Relaxed structures: bilayer NbOsTe4

The layers stand free in vacuum.

One layer alone (2 Nb, 2 Os and 8 Te atoms), relaxed in r2SCAN+rVV10:
12
Lattice="3.7566 0 0 0 12.4283 0 0 0 25.92" pbc="T T F"
Te 0 4.155 14.209
Te 0 10.059 14.389
Te 1.878 0.904 14.814
Te 1.878 7.154 14.91
Nb 1.878 3.526 16.131
Os 1.878 9.583 16.205
Os 0 5.779 16.338
Nb 0 11.836 16.413
Te 0 8.208 17.633
Te 0 2.031 17.729
Te 1.878 5.303 18.154
Te 1.878 11.207 18.334
